Relaxed structures from a DFT study of the reaction SiH3CH3(g) → SiH2CH3* + H* (dissociative adsorption) at the two atoms of one dimer (bare Ge and bare Ge) on clean Si(001)-2×1

They can include metastable forms and reference structures, such as a clean host or a free molecule. Learned potentials proposed many of the starting structures, and made any amorphous part.

A slab (CGe2H38Si111), relaxed in r2SCAN+rVV10 with the first 64 atoms held:
152
Lattice="15.3748 0 0 0 15.3748 0 0 0 27.5" pbc="T T F"
H 1.922 0.789 6
H 5.766 0.789 6
H 9.609 0.789 6
H 13.453 0.789 6
H 1.922 3.055 6
H 5.766 3.055 6
H 9.609 3.055 6
H 13.453 3.055 6
H 1.922 4.633 6
H 5.766 4.633 6
H 9.609 4.633 6
H 13.453 4.633 6
H 1.922 6.899 6
H 5.766 6.899 6
H 9.609 6.899 6
H 13.453 6.899 6
H 1.922 8.476 6
H 5.766 8.476 6
H 9.609 8.476 6
H 13.453 8.476 6
H 1.922 10.742 6
H 5.766 10.742 6
H 9.609 10.742 6
H 13.453 10.742 6
H 1.922 12.32 6
H 5.766 12.32 6
H 9.609 12.32 6
H 13.453 12.32 6
H 1.922 14.586 6
H 5.766 14.586 6
H 9.609 14.586 6
H 13.453 14.586 6
Si 1.922 1.922 6.968
Si 5.766 1.922 6.968
Si 9.609 1.922 6.968
Si 13.453 1.922 6.968
Si 1.922 5.766 6.968
Si 5.766 5.766 6.968
Si 9.609 5.766 6.968
Si 13.453 5.766 6.968
Si 1.922 9.609 6.968
Si 5.766 9.609 6.968
Si 9.609 9.609 6.968
Si 13.453 9.609 6.968
Si 1.922 13.453 6.968
Si 5.766 13.453 6.968
Si 9.609 13.453 6.968
Si 13.453 13.453 6.968
Si 0 1.922 8.327
Si 3.844 1.922 8.327
Si 7.687 1.922 8.327
Si 11.531 1.922 8.327
Si 0 5.766 8.327
Si 3.844 5.766 8.327
Si 7.687 5.766 8.327
Si 11.531 5.766 8.327
Si 0 9.609 8.327
Si 3.844 9.609 8.327
Si 7.687 9.609 8.327
Si 11.531 9.609 8.327
Si 0 13.453 8.327
Si 3.844 13.453 8.327
Si 7.687 13.453 8.327
Si 11.531 13.453 8.327
Si 3.908 0 9.681
Si 7.672 0 9.685
Si 11.596 0 9.681
Si 15.359 0 9.684
Si 3.859 3.842 9.683
Si 7.63 3.845 9.687
Si 11.545 3.843 9.686
Si 15.31 3.842 9.679
Si 3.908 7.688 9.681
Si 7.671 7.687 9.685
Si 11.592 7.688 9.683
Si 15.355 7.687 9.685
Si 3.859 11.532 9.683
Si 7.63 11.529 9.688
Si 11.546 11.531 9.686
Si 15.311 11.532 9.68
Si 1.954 0 10.94
Si 9.642 0.001 10.939
Si 1.889 3.842 10.938
Si 1.952 7.688 10.937
Si 9.638 7.688 10.942
Si 1.89 11.532 10.939
Si 9.584 3.852 10.957
Si 9.584 11.521 10.957
Si 5.793 0.001 11.141
Si 13.483 0.001 11.139
Si 5.735 3.838 11.137
Si 13.425 3.843 11.136
Si 5.792 7.688 11.14
Si 13.479 7.687 11.142
Si 5.735 11.536 11.138
Si 13.426 11.532 11.136
Si 1.92 1.922 12.268
Si 9.612 1.919 12.272
Si 1.917 5.766 12.262
Si 9.612 5.777 12.281
Si 1.918 9.609 12.266
Si 9.611 9.597 12.284
Si 1.921 13.453 12.267
Si 9.615 13.455 12.268
Si 13.45 1.923 12.546
Si 5.759 5.759 12.54
Si 13.443 5.76 12.544
Si 5.759 9.615 12.542
Si 13.444 9.614 12.543
Si 13.452 13.453 12.545
Si 5.764 1.919 12.552
Si 5.764 13.456 12.551
Si 3.735 1.81 13.806
Si 11.428 1.814 13.808
Si 0.101 2.031 13.801
Si 7.792 2.022 13.806
Si 7.79 5.64 13.769
Si 0.098 5.654 13.795
Si 3.734 5.864 13.794
Si 11.431 5.88 13.817
Si 3.735 9.501 13.798
Si 11.433 9.496 13.816
Si 0.098 9.718 13.797
Si 7.788 9.737 13.775
Si 0.103 13.343 13.8
Si 7.796 13.363 13.799
Si 3.735 13.56 13.805
Si 11.431 13.568 13.804
Si 0.978 0 14.537
Si 8.694 0.005 14.539
Si 2.844 3.838 14.532
Si 10.543 3.849 14.513
Si 0.974 7.685 14.531
Si 2.848 11.529 14.533
Si 10.553 11.531 14.506
Ge 8.553 7.688 14.747
Si 8.32 3.848 15.234
Si 3.203 7.679 15.249
Si 8.333 11.541 15.225
Si 10.918 0.002 15.27
Si 0.62 3.845 15.263
Si 0.624 11.529 15.262
Si 3.201 15.372 15.262
Ge 11.006 7.689 15.455
H 7.609 7.612 16.363
H 5.183 9.265 17.025
H 6.593 10.26 17.455
C 6.003 9.386 17.736
Si 7.056 7.865 17.781
H 6.316 6.619 18.083
H 8.264 7.985 18.626
H 5.569 9.561 18.724

A slab (CGe2H38Si111), relaxed in r2SCAN+rVV10 with the first 64 atoms held:
152
Lattice="15.3748 0 0 0 15.3748 0 0 0 27.5" pbc="T T F"
H 1.922 0.789 6
H 5.766 0.789 6
H 9.609 0.789 6
H 13.453 0.789 6
H 1.922 3.055 6
H 5.766 3.055 6
H 9.609 3.055 6
H 13.453 3.055 6
H 1.922 4.633 6
H 5.766 4.633 6
H 9.609 4.633 6
H 13.453 4.633 6
H 1.922 6.899 6
H 5.766 6.899 6
H 9.609 6.899 6
H 13.453 6.899 6
H 1.922 8.476 6
H 5.766 8.476 6
H 9.609 8.476 6
H 13.453 8.476 6
H 1.922 10.742 6
H 5.766 10.742 6
H 9.609 10.742 6
H 13.453 10.742 6
H 1.922 12.32 6
H 5.766 12.32 6
H 9.609 12.32 6
H 13.453 12.32 6
H 1.922 14.586 6
H 5.766 14.586 6
H 9.609 14.586 6
H 13.453 14.586 6
Si 1.922 1.922 6.968
Si 5.766 1.922 6.968
Si 9.609 1.922 6.968
Si 13.453 1.922 6.968
Si 1.922 5.766 6.968
Si 5.766 5.766 6.968
Si 9.609 5.766 6.968
Si 13.453 5.766 6.968
Si 1.922 9.609 6.968
Si 5.766 9.609 6.968
Si 9.609 9.609 6.968
Si 13.453 9.609 6.968
Si 1.922 13.453 6.968
Si 5.766 13.453 6.968
Si 9.609 13.453 6.968
Si 13.453 13.453 6.968
Si 0 1.922 8.327
Si 3.844 1.922 8.327
Si 7.687 1.922 8.327
Si 11.531 1.922 8.327
Si 0 5.766 8.327
Si 3.844 5.766 8.327
Si 7.687 5.766 8.327
Si 11.531 5.766 8.327
Si 0 9.609 8.327
Si 3.844 9.609 8.327
Si 7.687 9.609 8.327
Si 11.531 9.609 8.327
Si 0 13.453 8.327
Si 3.844 13.453 8.327
Si 7.687 13.453 8.327
Si 11.531 13.453 8.327
Si 3.908 0 9.68
Si 7.673 0 9.684
Si 11.595 0 9.682
Si 15.358 0 9.685
Si 3.857 3.842 9.682
Si 7.631 3.846 9.686
Si 11.547 3.842 9.687
Si 15.31 3.842 9.681
Si 3.907 7.687 9.681
Si 7.671 7.687 9.684
Si 11.593 7.687 9.682
Si 15.355 7.687 9.686
Si 3.858 11.532 9.683
Si 7.631 11.529 9.687
Si 11.547 11.532 9.687
Si 15.31 11.532 9.681
Si 1.954 0 10.937
Si 9.642 0.001 10.941
Si 1.888 3.843 10.94
Si 1.952 7.688 10.938
Si 9.638 7.687 10.941
Si 1.889 11.53 10.94
Si 9.585 3.85 10.955
Si 9.585 11.523 10.956
Si 5.795 0.001 11.138
Si 13.481 0.001 11.142
Si 5.734 3.84 11.133
Si 13.425 3.841 11.14
Si 5.793 7.688 11.139
Si 13.478 7.687 11.143
Si 5.736 11.533 11.135
Si 13.426 11.534 11.14
Si 1.922 1.921 12.266
Si 9.609 1.92 12.274
Si 1.918 5.766 12.265
Si 9.613 5.775 12.278
Si 1.92 9.607 12.267
Si 9.612 9.598 12.28
Si 1.922 13.454 12.265
Si 9.612 13.455 12.27
Si 5.765 1.922 12.544
Si 5.758 5.76 12.538
Si 13.442 5.761 12.547
Si 5.76 9.614 12.541
Si 13.444 9.614 12.545
Si 5.764 13.453 12.543
Si 13.449 1.92 12.553
Si 13.45 13.457 12.553
Si 3.74 1.814 13.799
Si 11.422 1.813 13.813
Si 0.106 2.023 13.803
Si 7.787 2.028 13.804
Si 7.79 5.633 13.763
Si 0.098 5.657 13.796
Si 3.736 5.87 13.796
Si 11.428 5.879 13.818
Si 3.738 9.502 13.801
Si 11.43 9.499 13.816
Si 0.099 9.714 13.797
Si 7.792 9.735 13.77
Si 0.107 13.351 13.801
Si 7.789 13.356 13.797
Si 3.739 13.56 13.799
Si 11.424 13.571 13.811
Si 1.005 0 14.536
Si 8.668 0.004 14.54
Si 2.855 3.842 14.534
Si 10.533 3.849 14.513
Si 0.983 7.685 14.533
Si 2.857 11.531 14.534
Si 10.543 11.533 14.507
Ge 8.551 7.682 14.743
Si 8.311 3.848 15.244
Si 0.633 11.53 15.249
Si 8.321 11.537 15.229
Si 3.23 0 15.263
Si 10.889 0.004 15.272
Si 0.631 3.843 15.25
Si 3.21 7.684 15.255
Ge 11.003 7.69 15.454
H 7.668 7.492 16.385
H 6.026 9.226 16.735
Si 6.909 8.293 17.469
H 8.728 9.861 17.983
H 6.125 7.234 18.145
C 8.173 9.111 18.547
H 8.876 8.38 18.947
H 7.679 9.61 19.384

A slab (CGe2H38Si111), relaxed in r2SCAN+rVV10 with the first 64 atoms held:
152
Lattice="15.3748 0 0 0 15.3748 0 0 0 27.5" pbc="T T F"
H 1.922 0.789 6
H 5.766 0.789 6
H 9.609 0.789 6
H 13.453 0.789 6
H 1.922 3.055 6
H 5.766 3.055 6
H 9.609 3.055 6
H 13.453 3.055 6
H 1.922 4.633 6
H 5.766 4.633 6
H 9.609 4.633 6
H 13.453 4.633 6
H 1.922 6.899 6
H 5.766 6.899 6
H 9.609 6.899 6
H 13.453 6.899 6
H 1.922 8.476 6
H 5.766 8.476 6
H 9.609 8.476 6
H 13.453 8.476 6
H 1.922 10.742 6
H 5.766 10.742 6
H 9.609 10.742 6
H 13.453 10.742 6
H 1.922 12.32 6
H 5.766 12.32 6
H 9.609 12.32 6
H 13.453 12.32 6
H 1.922 14.586 6
H 5.766 14.586 6
H 9.609 14.586 6
H 13.453 14.586 6
Si 1.922 1.922 6.968
Si 5.766 1.922 6.968
Si 9.609 1.922 6.968
Si 13.453 1.922 6.968
Si 1.922 5.766 6.968
Si 5.766 5.766 6.968
Si 9.609 5.766 6.968
Si 13.453 5.766 6.968
Si 1.922 9.609 6.968
Si 5.766 9.609 6.968
Si 9.609 9.609 6.968
Si 13.453 9.609 6.968
Si 1.922 13.453 6.968
Si 5.766 13.453 6.968
Si 9.609 13.453 6.968
Si 13.453 13.453 6.968
Si 0 1.922 8.327
Si 3.844 1.922 8.327
Si 7.687 1.922 8.327
Si 11.531 1.922 8.327
Si 0 5.766 8.327
Si 3.844 5.766 8.327
Si 7.687 5.766 8.327
Si 11.531 5.766 8.327
Si 0 9.609 8.327
Si 3.844 9.609 8.327
Si 7.687 9.609 8.327
Si 11.531 9.609 8.327
Si 0 13.453 8.327
Si 3.844 13.453 8.327
Si 7.687 13.453 8.327
Si 11.531 13.453 8.327
Si 3.909 0 9.682
Si 7.672 0 9.686
Si 11.594 0 9.682
Si 15.358 0 9.685
Si 3.862 3.843 9.685
Si 7.63 3.845 9.688
Si 11.545 3.841 9.683
Si 15.312 3.842 9.679
Si 3.908 7.687 9.682
Si 7.669 7.687 9.684
Si 11.592 7.687 9.68
Si 15.355 7.687 9.684
Si 3.861 11.531 9.686
Si 7.629 11.529 9.689
Si 11.545 11.533 9.683
Si 15.312 11.533 9.679
Si 1.954 0.001 10.94
Si 9.64 0 10.943
Si 1.891 3.845 10.939
Si 1.951 7.688 10.935
Si 9.637 7.687 10.939
Si 1.89 11.53 10.942
Si 9.586 3.849 10.953
Si 9.585 11.524 10.954
Si 5.794 0.001 11.143
Si 13.481 0.001 11.14
Si 5.737 3.843 11.144
Si 13.425 3.838 11.129
Si 5.792 7.688 11.143
Si 13.477 7.687 11.138
Si 5.736 11.531 11.145
Si 13.425 11.537 11.129
Si 1.92 1.924 12.269
Si 9.61 1.92 12.274
Si 1.916 5.769 12.265
Si 9.614 5.774 12.272
Si 1.917 9.605 12.268
Si 9.611 9.599 12.276
Si 1.921 13.454 12.267
Si 9.609 13.454 12.272
Si 13.448 1.923 12.545
Si 13.439 5.754 12.531
Si 13.438 9.621 12.53
Si 13.447 13.453 12.546
Si 5.766 1.921 12.554
Si 5.762 5.766 12.552
Si 5.762 9.609 12.553
Si 5.766 13.455 12.554
Si 3.735 1.816 13.807
Si 11.427 1.813 13.808
Si 0.099 2.032 13.799
Si 7.793 2.023 13.811
Si 0.086 5.647 13.785
Si 7.806 5.646 13.77
Si 3.728 5.874 13.802
Si 11.434 5.873 13.804
Si 3.73 9.499 13.806
Si 11.433 9.502 13.805
Si 0.083 9.724 13.785
Si 7.803 9.729 13.776
Si 0.099 13.348 13.797
Si 7.794 13.353 13.809
Si 3.735 13.561 13.806
Si 11.425 13.563 13.808
Si 0.977 0.002 14.535
Si 8.689 0.001 14.542
Si 2.843 3.843 14.533
Si 10.542 3.848 14.514
Si 0.936 7.686 14.512
Si 2.85 11.531 14.534
Si 10.54 11.528 14.513
Ge 8.59 7.687 14.761
Si 8.32 3.851 15.241
Si 0.625 11.529 15.245
Si 8.32 11.527 15.242
Si 3.2 0.001 15.26
Si 10.913 0 15.269
Si 0.617 3.846 15.26
Si 3.153 7.685 15.25
Ge 11.045 7.688 15.442
H 5.847 6.479 16.11
H 5.873 8.945 16.258
H 7.885 7.676 16.495
Si 6.353 7.668 16.824
C 6.23 7.548 18.671
H 6.69 6.627 19.03
H 5.175 7.541 18.955
H 6.712 8.397 19.154
